Relaxed structures from a DFT study of a single Rh adatom on Rh(111) with a quarter monolayer of O

They can include metastable forms and reference structures, such as a clean host or a free molecule. Learned potentials proposed many of the starting structures, and made any amorphous part.

A clean slab (O4Rh64, net moment 0.3 μB), relaxed in r2SCAN+rVV10 with the first 32 atoms held:
68
Lattice="10.7147 0 0 5.3573 9.2792 0 0 0 23.3" pbc="T T F"
Rh 1.339 0.774 2
Rh 4.018 0.774 2
Rh 6.697 0.774 2
Rh 9.375 0.774 2
Rh 2.679 3.093 2
Rh 5.357 3.093 2
Rh 8.036 3.093 2
Rh 10.715 3.093 2
Rh 4.018 5.413 2
Rh 6.697 5.413 2
Rh 9.375 5.413 2
Rh 12.054 5.413 2
Rh 5.357 7.733 2
Rh 8.036 7.733 2
Rh 10.715 7.733 2
Rh 13.393 7.733 2
Rh 2.679 1.547 4.187
Rh 5.357 1.547 4.187
Rh 8.036 1.547 4.187
Rh 10.715 1.547 4.187
Rh 4.018 3.867 4.187
Rh 6.697 3.867 4.187
Rh 9.375 3.867 4.187
Rh 12.054 3.867 4.187
Rh 5.357 6.186 4.187
Rh 8.036 6.186 4.187
Rh 10.715 6.186 4.187
Rh 13.393 6.186 4.187
Rh 6.697 8.506 4.187
Rh 9.375 8.506 4.187
Rh 12.054 8.506 4.187
Rh 14.733 8.506 4.187
Rh 4.023 2.323 6.331
Rh 6.692 2.323 6.331
Rh 9.381 2.323 6.331
Rh 12.049 2.323 6.331
Rh 5.357 4.634 6.331
Rh 10.715 4.634 6.331
Rh 6.702 6.963 6.331
Rh 9.37 6.963 6.331
Rh 12.059 6.963 6.331
Rh 14.727 6.963 6.331
Rh 8.036 9.273 6.331
Rh 13.393 9.273 6.331
Rh 0 0 6.364
Rh 5.357 0 6.364
Rh 2.679 4.64 6.364
Rh 8.036 4.64 6.364
Rh 5.357 3.093 8.495
Rh 10.715 3.093 8.495
Rh 8.036 7.733 8.495
Rh 13.393 7.733 8.495
Rh 1.299 0.75 8.57
Rh 4.059 0.75 8.57
Rh 6.656 0.75 8.57
Rh 9.416 0.75 8.57
Rh 2.679 3.14 8.57
Rh 8.036 3.14 8.57
Rh 3.977 5.39 8.57
Rh 6.737 5.39 8.57
Rh 9.335 5.39 8.57
Rh 12.095 5.39 8.57
Rh 5.357 7.78 8.57
Rh 10.715 7.78 8.57
O 2.679 1.547 9.755
O 8.036 1.547 9.755
O 5.357 6.186 9.755
O 10.715 6.186 9.755

A clean slab (O4Rh64), relaxed in PBEsol with the first 32 atoms held:
68
Lattice="10.692 0 0 5.346 9.2596 0 0 0 23.2508" pbc="T T F"
Rh 1.337 0.772 1.996
Rh 4.01 0.772 1.996
Rh 6.683 0.772 1.996
Rh 9.356 0.772 1.996
Rh 2.673 3.087 1.996
Rh 5.346 3.087 1.996
Rh 8.019 3.087 1.996
Rh 10.692 3.087 1.996
Rh 4.01 5.402 1.996
Rh 6.683 5.402 1.996
Rh 9.355 5.402 1.996
Rh 12.029 5.402 1.996
Rh 5.346 7.717 1.996
Rh 8.019 7.717 1.996
Rh 10.692 7.717 1.996
Rh 13.365 7.717 1.996
Rh 2.673 1.544 4.178
Rh 5.346 1.544 4.178
Rh 8.019 1.544 4.178
Rh 10.692 1.544 4.178
Rh 4.01 3.858 4.178
Rh 6.683 3.858 4.178
Rh 9.355 3.858 4.178
Rh 12.029 3.858 4.178
Rh 5.346 6.173 4.178
Rh 8.019 6.173 4.178
Rh 10.692 6.173 4.178
Rh 13.365 6.173 4.178
Rh 6.683 8.488 4.178
Rh 9.356 8.488 4.178
Rh 12.029 8.488 4.178
Rh 14.702 8.488 4.178
Rh 4.015 2.318 6.314
Rh 6.678 2.318 6.314
Rh 9.361 2.318 6.314
Rh 12.024 2.318 6.314
Rh 5.346 4.624 6.314
Rh 10.692 4.624 6.314
Rh 6.688 6.948 6.314
Rh 9.351 6.948 6.314
Rh 12.034 6.948 6.314
Rh 14.697 6.948 6.314
Rh 8.019 9.254 6.314
Rh 13.365 9.254 6.314
Rh 0 0 6.351
Rh 5.346 0 6.351
Rh 2.673 4.63 6.351
Rh 8.019 4.63 6.351
Rh 1.305 0.754 8.541
Rh 4.041 0.754 8.541
Rh 6.651 0.754 8.541
Rh 9.387 0.754 8.541
Rh 2.673 3.123 8.541
Rh 5.346 3.087 8.465
Rh 8.019 3.123 8.541
Rh 10.692 3.087 8.465
Rh 3.978 5.383 8.541
Rh 6.714 5.383 8.541
Rh 9.324 5.383 8.541
Rh 12.06 5.383 8.541
Rh 8.019 7.717 8.465
Rh 13.365 7.717 8.465
Rh 5.346 7.753 8.541
Rh 10.692 7.753 8.541
O 2.673 1.544 9.74
O 8.019 1.544 9.74
O 5.346 6.173 9.74
O 10.692 6.173 9.74

A clean slab (O4Rh64), relaxed in RPBE with the first 32 atoms held:
68
Lattice="10.9002 0 0 5.4501 9.4399 0 0 0 23.7036" pbc="T T F"
Rh 1.363 0.787 2.035
Rh 4.088 0.787 2.035
Rh 6.813 0.787 2.035
Rh 9.538 0.787 2.035
Rh 2.725 3.147 2.035
Rh 5.45 3.147 2.035
Rh 8.175 3.147 2.035
Rh 10.9 3.147 2.035
Rh 4.088 5.507 2.035
Rh 6.813 5.507 2.035
Rh 9.538 5.507 2.035
Rh 12.263 5.507 2.035
Rh 5.45 7.867 2.035
Rh 8.175 7.867 2.035
Rh 10.9 7.867 2.035
Rh 13.625 7.867 2.035
Rh 2.725 1.574 4.26
Rh 5.45 1.574 4.26
Rh 8.175 1.574 4.26
Rh 10.9 1.574 4.26
Rh 4.088 3.934 4.26
Rh 6.813 3.934 4.26
Rh 9.538 3.934 4.26
Rh 12.263 3.934 4.26
Rh 5.45 6.294 4.26
Rh 8.175 6.294 4.26
Rh 10.9 6.294 4.26
Rh 13.625 6.294 4.26
Rh 6.813 8.654 4.26
Rh 9.538 8.654 4.26
Rh 12.263 8.654 4.26
Rh 14.988 8.654 4.26
Rh 4.093 2.363 6.43
Rh 6.808 2.363 6.43
Rh 9.543 2.363 6.43
Rh 12.258 2.363 6.43
Rh 5.45 4.714 6.43
Rh 10.9 4.714 6.43
Rh 6.818 7.083 6.43
Rh 9.533 7.083 6.43
Rh 12.268 7.083 6.43
Rh 14.983 7.083 6.43
Rh 8.175 9.434 6.43
Rh 13.625 9.434 6.43
Rh 0 0 6.473
Rh 5.45 0 6.473
Rh 2.725 4.72 6.473
Rh 8.175 4.72 6.473
Rh 5.45 3.147 8.622
Rh 10.9 3.147 8.622
Rh 8.175 7.867 8.622
Rh 13.625 7.867 8.622
Rh 1.325 0.765 8.711
Rh 4.125 0.765 8.711
Rh 6.775 0.765 8.711
Rh 9.575 0.765 8.711
Rh 2.725 3.191 8.711
Rh 8.175 3.191 8.711
Rh 4.05 5.485 8.711
Rh 6.851 5.485 8.711
Rh 9.5 5.485 8.711
Rh 12.301 5.485 8.711
Rh 5.45 7.911 8.711
Rh 10.9 7.911 8.711
O 2.725 1.574 9.912
O 8.175 1.574 9.912
O 5.45 6.294 9.912
O 10.9 6.294 9.912
